Relaxed structures: Zr5Ge3N

In Zr5Ge3N, one N atom in 4 was replaced by B, C or P. All runs used one cell of 36 atoms, in which the atoms and the lattice relaxed.

Zr5Ge3N (P63/mcm), relaxed in PBEsol:
{"group": "P6_3/mcm", "cell": {"a": 7.934, "c": 5.601}, "sites": [["Ge", "6g", 0, 0.4045, 0.75], ["N", "2b", 0, 0, 0], ["Zr", "4d", "1/3", "2/3", 0], ["Zr", "6g", 0, 0.2314, 0.25]]}

Zr5Ge3N (P63/mcm), relaxed in HSE06:
{"group": "P6_3/mcm", "cell": {"a": 7.971, "c": 5.636}, "sites": [["Ge", "6g", 0, 0.4048, 0.75], ["N", "2b", 0, 0, 0], ["Zr", "4d", "1/3", "2/3", 0], ["Zr", "6g", 0, 0.2313, 0.25]]}

B substituting for N in Zr5Ge3N (P63/mcm), 1 in 4, relaxed in r2SCAN:
{"group": "P-31m", "cell": {"a": 8.013, "c": 11.408}, "sites": [["B", "1a", 0, 0, 0], ["Ge", "6k", 0, 0.4021, 0.8766], ["Ge", "6k", 0, 0.4041, 0.3753], ["N", "1b", 0, 0, 0.5], ["N", "2e", 0, 0, 0.2549], ["Zr", "2c", "1/3", "2/3", 0], ["Zr", "2d", "1/3", "2/3", 0.5], ["Zr", "4h", "1/3", "2/3", 0.2501], ["Zr", "6k", 0, 0.2309, 0.6233], ["Zr", "6k", 0, 0.233, 0.13]]}

B substituting for N in Zr5Ge3N (P63/mcm), 1 in 4, relaxed in PBEsol:
{"group": "P-31m", "cell": {"a": 7.952, "c": 11.272}, "sites": [["B", "1a", 0, 0, 0], ["Ge", "6k", 0, 0.402, 0.8768], ["Ge", "6k", 0, 0.4046, 0.3754], ["N", "1b", 0, 0, 0.5], ["N", "2e", 0, 0, 0.2541], ["Zr", "2c", "1/3", "2/3", 0], ["Zr", "2d", "1/3", "2/3", 0.5], ["Zr", "4h", "1/3", "2/3", 0.2501], ["Zr", "6k", 0, 0.2306, 0.6237], ["Zr", "6k", 0, 0.2338, 0.1302]]}

B substituting for N in Zr5Ge3N (P63/mcm), 1 in 4, relaxed in HSE06:
{"group": "P-31m", "cell": {"a": 7.989, "c": 11.361}, "sites": [["B", "1a", 0, 0, 0], ["Ge", "6k", 0, 0.403, 0.8769], ["Ge", "6k", 0, 0.4047, 0.3751], ["N", "1b", 0, 0, 0.5], ["N", "2e", 0, 0, 0.2552], ["Zr", "2c", "1/3", "2/3", 0], ["Zr", "2d", "1/3", "2/3", 0.5], ["Zr", "4h", "1/3", "2/3", 0.2499], ["Zr", "6k", 0, 0.2306, 0.623], ["Zr", "6k", 0, 0.2324, 0.1304]]}

C substituting for N in Zr5Ge3N (P63/mcm), 1 in 4, relaxed in r2SCAN:
{"group": "P-31m", "cell": {"a": 8.002, "c": 11.366}, "sites": [["C", "1a", 0, 0, 0], ["Ge", "6k", 0, 0.404, 0.8754], ["Ge", "6k", 0, 0.404, 0.3752], ["N", "1b", 0, 0, 0.5], ["N", "2e", 0, 0, 0.2525], ["Zr", "2c", "1/3", "2/3", 0], ["Zr", "2d", "1/3", "2/3", 0.5], ["Zr", "4h", "1/3", "2/3", 0.2502], ["Zr", "6k", 0, 0.231, 0.1259], ["Zr", "6k", 0, 0.2313, 0.6244]]}

C substituting for N in Zr5Ge3N (P63/mcm), 1 in 4, relaxed in PBEsol:
{"group": "P-31m", "cell": {"a": 7.941, "c": 11.239}, "sites": [["C", "1a", 0, 0, 0], ["Ge", "6k", 0, 0.4042, 0.8755], ["Ge", "6k", 0, 0.4045, 0.3752], ["N", "1b", 0, 0, 0.5], ["N", "2e", 0, 0, 0.2523], ["Zr", "2c", "1/3", "2/3", 0], ["Zr", "2d", "1/3", "2/3", 0.5], ["Zr", "4h", "1/3", "2/3", 0.2502], ["Zr", "6k", 0, 0.2311, 0.6245], ["Zr", "6k", 0, 0.2311, 0.126]]}

C substituting for N in Zr5Ge3N (P63/mcm), 1 in 4, relaxed in HSE06:
{"group": "P-31m", "cell": {"a": 7.978, "c": 11.315}, "sites": [["C", "1a", 0, 0, 0], ["Ge", "6k", 0, 0.4047, 0.3752], ["Ge", "6k", 0, 0.4047, 0.8755], ["N", "1b", 0, 0, 0.5], ["N", "2e", 0, 0, 0.2526], ["Zr", "2c", "1/3", "2/3", 0], ["Zr", "2d", "1/3", "2/3", 0.5], ["Zr", "4h", "1/3", "2/3", 0.2502], ["Zr", "6k", 0, 0.2305, 0.126], ["Zr", "6k", 0, 0.231, 0.6243]]}

P substituting for N in Zr5Ge3N (P63/mcm), 1 in 4, relaxed in r2SCAN:
{"group": "P-31m", "cell": {"a": 8.024, "c": 11.521}, "sites": [["Ge", "6k", 0, 0.4021, 0.8752], ["Ge", "6k", 0, 0.4046, 0.3761], ["N", "1b", 0, 0, 0.5], ["N", "2e", 0, 0, 0.2591], ["P", "1a", 0, 0, 0], ["Zr", "2c", "1/3", "2/3", 0], ["Zr", "2d", "1/3", "2/3", 0.5], ["Zr", "4h", "1/3", "2/3", 0.2506], ["Zr", "6k", 0, 0.2318, 0.6207], ["Zr", "6k", 0, 0.2425, 0.1415]]}

P substituting for N in Zr5Ge3N (P63/mcm), 1 in 4, relaxed in PBEsol:
{"group": "P-31m", "cell": {"a": 7.963, "c": 11.389}, "sites": [["Ge", "6k", 0, 0.4019, 0.8757], ["Ge", "6k", 0, 0.405, 0.3762], ["N", "1b", 0, 0, 0.5], ["N", "2e", 0, 0, 0.2587], ["P", "1a", 0, 0, 0], ["Zr", "2c", "1/3", "2/3", 0], ["Zr", "2d", "1/3", "2/3", 0.5], ["Zr", "4h", "1/3", "2/3", 0.2506], ["Zr", "6k", 0, 0.2314, 0.621], ["Zr", "6k", 0, 0.2427, 0.1412]]}

P substituting for N in Zr5Ge3N (P63/mcm), 1 in 4, relaxed in HSE06:
{"group": "P-31m", "cell": {"a": 8.0, "c": 11.469}, "sites": [["Ge", "6k", 0, 0.4027, 0.8753], ["Ge", "6k", 0, 0.4052, 0.3761], ["N", "1b", 0, 0, 0.5], ["N", "2e", 0, 0, 0.2591], ["P", "1a", 0, 0, 0], ["Zr", "2c", "1/3", "2/3", 0], ["Zr", "2d", "1/3", "2/3", 0.5], ["Zr", "4h", "1/3", "2/3", 0.2505], ["Zr", "6k", 0, 0.2314, 0.6205], ["Zr", "6k", 0, 0.242, 0.1417]]}
